Relaxed point defects in SiC (P63mc)

Each is one defect in a periodic cell, named by the atoms that it adds and removes. Nearby atoms may have rearranged, and its site needn't be the most stable one. Unless it was free, the lattice is the bulk crystal's, which may come from another functional.

B in place of one C atom (BC77Si78, charge -1), relaxed in r2SCAN+rVV10:
156
Lattice="10.7536 2.6608 5.044 6.1449 5.3217 -10.0879 -1.5362 7.9825 10.0879" pbc="T T T"
Si 7.698 6.201 -7.556
C 10.757 6.209 -5.673
C 4.589 6.199 -5.646
C 7.698 6.199 -5.646
Si 6.144 7.097 -5.067
Si 4.604 4.436 -5.041
Si 7.684 4.437 -5.041
Si 9.217 7.093 -5.041
Si 12.29 7.096 -5.048
C 6.145 7.097 -3.155
C 12.286 7.095 -3.152
C 10.742 9.757 -3.152
C 13.795 9.752 -3.15
C 4.608 4.432 -3.144
C 7.679 4.434 -3.144
C 9.219 7.097 -3.145
C 15.342 7.072 -3.149
C 7.682 9.757 -3.145
Si 3.072 3.547 -2.522
Si 6.144 3.548 -2.521
Si 4.611 6.211 -2.526
Si 7.677 6.212 -2.527
Si 10.753 6.21 -2.525
Si 13.822 6.202 -2.527
Si 6.143 8.869 -2.526
Si 9.214 8.871 -2.523
Si 12.28 8.873 -2.528
Si 15.345 8.861 -2.512
C 1.548 0.881 -0.659
C 3.068 3.546 -0.628
C 6.143 3.547 -0.628
C 4.607 6.209 -0.627
C 7.679 6.21 -0.63
C 10.751 6.209 -0.631
C 13.823 6.207 -0.631
C 6.143 8.872 -0.627
C 9.216 8.87 -0.629
C 12.284 8.87 -0.63
C 4.609 11.537 -0.627
C 7.683 11.531 -0.629
C 10.755 11.53 -0.631
C 13.83 11.529 -0.628
Si 3.066 1.768 0.002
Si 4.603 4.432 -0.001
Si 7.678 4.436 -0.004
Si 10.753 4.435 -0.003
Si 3.072 7.099 -0.001
Si 6.143 7.097 -0.003
Si 9.215 7.096 -0.004
Si 12.29 7.096 -0.006
Si 4.609 9.764 -0.001
Si 7.682 9.758 -0.001
Si 10.753 9.755 -0.002
Si 13.824 9.753 0.003
Si 6.148 12.427 0.003
Si 9.219 12.418 -0.004
B 0 1.775 1.9
C 3.105 1.769 1.895
C 4.607 4.436 1.893
C 7.679 4.438 1.886
C 10.756 4.435 1.887
C 1.546 4.465 1.895
C 3.078 7.107 1.893
C 6.145 7.096 1.893
C 9.217 7.095 1.886
C 12.294 7.099 1.886
C 7.687 9.748 1.893
C 4.61 9.761 1.895
C 10.755 9.755 1.893
C 13.825 9.759 1.9
C 6.166 12.395 1.896
C 9.223 12.415 1.892
C 12.292 12.417 1.892
C 15.359 12.42 1.9
Si 3.063 3.544 2.515
Si 6.144 3.549 2.518
Si 9.213 3.547 2.512
Si 1.542 6.217 2.518
Si 4.608 6.21 2.519
Si 7.683 6.209 2.52
Si 10.755 6.214 2.511
Si 3.075 8.876 2.517
Si 6.145 8.872 2.519
Si 9.219 8.866 2.52
Si 12.292 8.871 2.522
Si 4.609 11.544 2.516
Si 7.685 11.523 2.517
Si 10.755 11.53 2.517
Si 13.826 11.533 2.523
Si 9.228 14.194 2.517
Si 12.295 14.192 2.519
C 3.067 3.547 4.416
C 6.141 3.549 4.412
C 9.205 3.544 4.385
C -0.001 3.571 4.442
C 1.538 6.215 4.415
C 4.607 6.21 4.415
C 7.683 6.209 4.415
C 10.753 6.222 4.385
C 3.073 8.874 4.413
C 6.144 8.871 4.416
C 9.216 8.871 4.414
C 12.29 8.872 4.415
C 4.608 11.536 4.417
C 7.683 11.529 4.415
C 10.755 11.531 4.413
C 13.826 11.534 4.418
C 12.29 14.191 4.413
Si 1.532 4.439 5.046
Si 4.603 4.433 5.04
Si 7.685 4.43 5.045
Si 10.754 4.435 5.027
Si 3.072 7.099 5.041
Si 6.147 7.094 5.041
Si 9.225 7.093 5.046
Si 12.281 7.094 5.047
Si 1.536 9.759 5.039
Si 4.609 9.762 5.04
Si 7.682 9.758 5.042
Si 10.753 9.756 5.041
Si 9.218 12.417 5.038
Si 12.289 12.419 5.042
Si 13.824 15.088 5.046
C 0.002 7.091 6.93
C 3.072 7.097 6.936
C 6.146 7.096 6.937
C 9.206 7.125 6.938
C 1.539 9.758 6.93
C 4.61 9.758 6.936
C 7.677 9.767 6.937
C 10.752 9.761 6.936
C 9.214 12.419 6.934
C 12.283 12.411 6.936
Si 1.537 6.208 7.565
Si 4.609 6.21 7.56
Si 7.691 6.204 7.558
Si 10.753 6.229 7.576
Si 0.006 8.865 7.556
Si 3.073 8.871 7.563
Si 6.146 8.87 7.561
Si 9.211 8.876 7.561
Si 7.678 11.535 7.564
Si 10.75 11.53 7.561
C 3.075 8.871 9.457
C 6.147 8.869 9.456
C 9.215 8.875 9.457
C 7.679 11.532 9.458
C 10.752 11.533 9.456
Si 6.15 7.093 10.083
Si 9.22 7.1 10.091
Si 4.611 9.755 10.086
Si 7.682 9.756 10.085
Si 10.753 9.757 10.082
C 4.622 9.757 11.98
C 7.685 9.754 11.975
Si 9.219 8.872 12.61

B in place of one C atom (BC77Si78, atomic moments summing to 0.6 μB), loosely relaxed in r2SCAN+rVV10:
156
Lattice="10.7536 2.6608 5.044 6.1449 5.3217 -10.0879 -1.5362 7.9825 10.0879" pbc="T T T"
Si 7.701 6.163 -7.525
C 10.753 6.21 -5.671
C 4.595 6.192 -5.649
C 7.69 6.197 -5.646
Si 6.14 7.107 -5.052
Si 4.605 4.425 -5.031
Si 9.221 7.102 -5.037
Si 12.292 7.098 -5.046
C 6.143 7.1 -3.153
C 12.29 7.092 -3.151
C 15.346 7.058 -3.15
C 10.757 9.757 -3.151
C 13.835 9.752 -3.153
C 4.608 4.431 -3.141
C 7.677 4.434 -3.143
C 9.217 7.099 -3.146
C 7.687 9.761 -3.141
Si 3.07 3.547 -2.521
Si 6.143 3.545 -2.517
Si 4.609 6.21 -2.522
Si 7.677 6.212 -2.525
Si 10.752 6.209 -2.523
Si 13.817 6.188 -2.523
Si 15.348 8.804 -2.488
Si 6.144 8.872 -2.523
Si 9.219 8.872 -2.518
Si 12.29 8.863 -2.521
C 1.543 0.882 -0.658
C 3.067 3.548 -0.626
C 6.142 3.547 -0.626
C 4.607 6.209 -0.627
C 7.678 6.211 -0.633
C 10.753 6.211 -0.631
C 13.823 6.205 -0.63
C 6.144 8.871 -0.627
C 9.218 8.872 -0.626
C 12.288 8.871 -0.63
C 4.608 11.534 -0.626
C 7.679 11.533 -0.626
C 10.753 11.532 -0.628
C 13.831 11.53 -0.625
Si 3.06 1.774 -0.004
Si 4.604 4.433 0
Si 7.677 4.437 -0.006
Si 10.752 4.436 -0.006
Si 3.072 7.099 0
Si 6.144 7.096 -0.002
Si 9.215 7.097 -0.006
Si 12.291 7.097 -0.004
Si 4.608 9.759 -0.001
Si 7.68 9.757 -0.002
Si 10.753 9.759 0
Si 13.821 9.758 0.006
Si 6.142 12.423 -0.004
Si 9.215 12.419 -0.002
B -0.012 1.807 1.878
C 3.065 1.776 1.893
C 4.608 4.435 1.895
C 7.677 4.437 1.885
C 10.753 4.435 1.884
C 1.556 4.479 1.893
C 3.081 7.109 1.894
C 6.147 7.093 1.893
C 9.215 7.096 1.883
C 12.295 7.099 1.885
C 7.684 9.749 1.893
C 4.612 9.753 1.895
C 10.754 9.756 1.893
C 13.825 9.76 1.898
C 6.15 12.397 1.896
C 9.216 12.416 1.894
C 12.288 12.417 1.893
C 15.358 12.422 1.901
Si 6.143 3.55 2.519
Si 9.211 3.544 2.502
Si 3.063 3.556 2.523
Si 1.547 6.228 2.52
Si 4.609 6.211 2.521
Si 7.683 6.208 2.519
Si 10.755 6.217 2.503
Si 3.075 8.872 2.52
Si 6.146 8.864 2.522
Si 9.22 8.866 2.52
Si 12.291 8.87 2.521
Si 4.606 11.518 2.524
Si 7.688 11.517 2.524
Si 10.755 11.529 2.521
Si 13.826 11.533 2.525
Si 9.219 14.186 2.526
Si 12.29 14.19 2.52
C 6.144 3.549 4.415
C 9.203 3.538 4.381
C 0.002 3.575 4.448
C 3.069 3.551 4.42
C 1.539 6.217 4.417
C 4.609 6.211 4.417
C 7.685 6.208 4.415
C 10.755 6.228 4.378
C 3.073 8.871 4.416
C 6.145 8.867 4.417
C 9.217 8.872 4.414
C 12.291 8.875 4.414
C 4.607 11.527 4.42
C 7.68 11.528 4.417
C 10.75 11.532 4.415
C 13.825 11.534 4.418
C 12.287 14.189 4.414
Si 4.61 4.437 5.041
Si 7.691 4.432 5.038
Si 10.747 4.447 4.995
Si 3.074 7.099 5.044
Si 6.149 7.092 5.043
Si 9.224 7.097 5.039
Si 12.283 7.101 5.042
Si 1.536 9.755 5.041
Si 4.609 9.753 5.046
Si 7.681 9.754 5.044
Si 10.753 9.757 5.042
Si 9.215 12.418 5.044
Si 12.287 12.417 5.043
Si 13.823 15.083 5.041
Si 1.537 4.447 5.054
Si 6.142 12.408 5.056
C 0 7.092 6.932
C 3.076 7.095 6.94
C 6.153 7.09 6.939
C 9.214 7.123 6.937
C 1.539 9.756 6.933
C 4.61 9.754 6.941
C 7.677 9.764 6.938
C 10.754 9.762 6.937
C 9.214 12.42 6.938
C 12.284 12.406 6.937
Si 0.003 8.866 7.549
Si 1.538 6.211 7.567
Si 4.614 6.209 7.565
Si 7.7 6.206 7.566
Si 10.773 6.257 7.588
Si 3.073 8.869 7.565
Si 6.148 8.868 7.564
Si 9.215 8.882 7.563
Si 7.678 11.534 7.565
Si 10.749 11.529 7.564
C 3.068 8.872 9.461
C 6.142 8.87 9.459
C 9.215 8.876 9.458
C 7.678 11.533 9.458
C 10.752 11.532 9.458
Si 6.146 7.096 10.085
Si 9.218 7.105 10.096
Si 4.605 9.756 10.087
Si 7.679 9.758 10.082
Si 10.753 9.757 10.083
C 4.605 9.757 11.981
C 7.678 9.753 11.973
Si 9.215 8.872 12.609
